Relaxed structures from a DFT study of MoCl adsorbed on Mo(110) precovered with 23.2 B per nm²

They can include metastable forms and reference structures, such as a clean host or a free molecule. Learned potentials proposed many of the starting structures, and made any amorphous part.

A slab (B26ClMo65), relaxed in rev-vdW-DF2 with the first 32 atoms held:
92
Lattice="10.9074 0 0 -3.6358 10.2836 0 0 0 25" pbc="T T F"
Mo 0 0 6
Mo 2.727 0 6
Mo 5.454 0 6
Mo 8.181 0 6
Mo -0.909 2.571 6
Mo 1.818 2.571 6
Mo 4.545 2.571 6
Mo 7.272 2.571 6
Mo -1.818 5.142 6
Mo 0.909 5.142 6
Mo 3.636 5.142 6
Mo 6.363 5.142 6
Mo -2.727 7.713 6
Mo 0 7.713 6
Mo 2.727 7.713 6
Mo 5.454 7.713 6
Mo 0.909 1.285 8.226
Mo 3.636 1.285 8.226
Mo 6.363 1.285 8.226
Mo 9.089 1.285 8.226
Mo 0 3.856 8.226
Mo 2.727 3.856 8.226
Mo 5.454 3.856 8.226
Mo 8.181 3.856 8.226
Mo -0.909 6.427 8.226
Mo 1.818 6.427 8.226
Mo 4.545 6.427 8.226
Mo 7.272 6.427 8.226
Mo -1.818 8.998 8.226
Mo 0.909 8.998 8.226
Mo 3.636 8.998 8.226
Mo 6.363 8.998 8.226
Mo 4.553 2.592 10.318
Mo 6.346 5.127 10.318
Mo -2.709 7.728 10.318
Mo -0.917 10.262 10.318
Mo 10.891 0.012 10.526
Mo 1.756 2.601 10.467
Mo 7.289 2.559 10.526
Mo -1.769 5.093 10.467
Mo 0.894 5.12 10.547
Mo 3.581 5.181 10.479
Mo 0.056 7.673 10.48
Mo 2.742 7.734 10.547
Mo 5.405 7.761 10.467
Mo 1.88 10.253 10.467
Mo 8.189 0.011 10.601
Mo 9.991 2.559 10.601
Mo 3.636 1.285 12.282
Mo 7.273 6.427 12.282
Mo 5.33 3.944 12.496
Mo -1.693 8.91 12.496
Mo 1.013 1.204 12.82
Mo 6.26 1.366 12.82
Mo 2.793 3.719 12.813
Mo 8.071 3.926 12.82
Mo -1.059 6.444 12.814
Mo 1.819 6.427 12.771
Mo 4.696 6.411 12.813
Mo 6.474 8.928 12.82
Mo 0.844 9.134 12.814
Mo -0.016 3.833 12.906
Mo 3.653 9.021 12.906
Mo 9.09 1.285 12.951
B 2.706 0.111 14.069
B 4.567 2.459 14.069
B 6.476 5.158 14.069
B 8.069 7.696 14.069
B 6.304 3.255 14.335
B 3.156 5.481 14.325
B 0.483 7.372 14.328
B -2.667 9.599 14.334
B 4.373 0.71 14.408
B 2.9 1.86 14.408
B 8.06 5.924 14.408
B 6.485 6.93 14.408
B 10.511 0.28 14.538
B 7.669 2.29 14.538
B 1.424 2.818 14.526
B 1.643 4.627 14.537
B -1.451 4.852 14.526
B 0.18 5.662 14.539
B 3.458 7.192 14.537
B 5.089 8.002 14.525
B 1.994 8.226 14.539
B 2.213 10.035 14.526
B 7.472 0.477 14.586
B -0.199 2.093 14.586
B 9.313 3.081 14.586
B 5.232 9.774 14.586
Mo 1.822 6.425 15.792
Cl 1.847 6.408 18.045

A slab (B26ClMo65), relaxed in rev-vdW-DF2 with the first 32 atoms held:
92
Lattice="10.9074 0 0 -3.6358 10.2836 0 0 0 25" pbc="T T F"
Mo 0 0 6
Mo 2.727 0 6
Mo 5.454 0 6
Mo 8.181 0 6
Mo -0.909 2.571 6
Mo 1.818 2.571 6
Mo 4.545 2.571 6
Mo 7.272 2.571 6
Mo -1.818 5.142 6
Mo 0.909 5.142 6
Mo 3.636 5.142 6
Mo 6.363 5.142 6
Mo -2.727 7.713 6
Mo 0 7.713 6
Mo 2.727 7.713 6
Mo 5.454 7.713 6
Mo 0.909 1.285 8.226
Mo 3.636 1.285 8.226
Mo 6.363 1.285 8.226
Mo 9.089 1.285 8.226
Mo 0 3.856 8.226
Mo 2.727 3.856 8.226
Mo 5.454 3.856 8.226
Mo 8.181 3.856 8.226
Mo -0.909 6.427 8.226
Mo 1.818 6.427 8.226
Mo 4.545 6.427 8.226
Mo 7.272 6.427 8.226
Mo -1.818 8.998 8.226
Mo 0.909 8.998 8.226
Mo 3.636 8.998 8.226
Mo 6.363 8.998 8.226
Mo 4.56 2.589 10.323
Mo 6.348 5.122 10.326
Mo -2.712 7.73 10.315
Mo -0.925 10.264 10.326
Mo 10.883 0.005 10.517
Mo 1.746 2.582 10.456
Mo 7.288 2.556 10.533
Mo -1.762 5.086 10.47
Mo 0.895 5.119 10.54
Mo 3.586 5.179 10.457
Mo 0.061 7.667 10.476
Mo 2.738 7.738 10.546
Mo 5.4 7.761 10.472
Mo 1.884 10.254 10.48
Mo 8.185 0.016 10.605
Mo 9.993 2.551 10.602
Mo 3.644 1.289 12.29
Mo 7.291 6.441 12.287
Mo 5.321 3.967 12.499
Mo -1.687 8.909 12.494
Mo 2.759 3.704 12.737
Mo 8.07 3.931 12.804
Mo -1.027 6.436 12.798
Mo 1.897 6.391 12.761
Mo 4.736 6.453 12.777
Mo 6.498 8.95 12.813
Mo 0.861 9.11 12.816
Mo 1.028 1.181 12.871
Mo 6.257 1.41 12.863
Mo -0.024 3.836 12.931
Mo 3.657 9.024 12.905
Mo 9.085 1.298 12.964
B 2.708 0.078 14.079
B 4.544 2.477 14.131
B 6.488 5.16 14.085
B 8.072 7.707 14.085
B 0.529 7.339 14.279
B 4.403 0.64 14.357
B 2.852 1.805 14.396
B 6.309 3.306 14.366
B 3.183 5.453 14.387
B 8.076 5.931 14.415
B 6.493 6.935 14.41
B -2.666 9.572 14.351
B 10.51 0.276 14.545
B -1.444 4.868 14.526
B 0.221 5.668 14.508
B 3.432 7.21 14.499
B 5.083 7.995 14.516
B 2.033 8.159 14.527
B 2.232 10.005 14.517
B 7.485 0.483 14.585
B -0.22 2.091 14.572
B 7.667 2.308 14.559
B 1.413 2.857 14.592
B 9.301 3.086 14.596
B 1.579 4.647 14.558
B 5.236 9.777 14.581
Mo 3.328 3.687 15.535
Cl 4.011 3.881 17.67
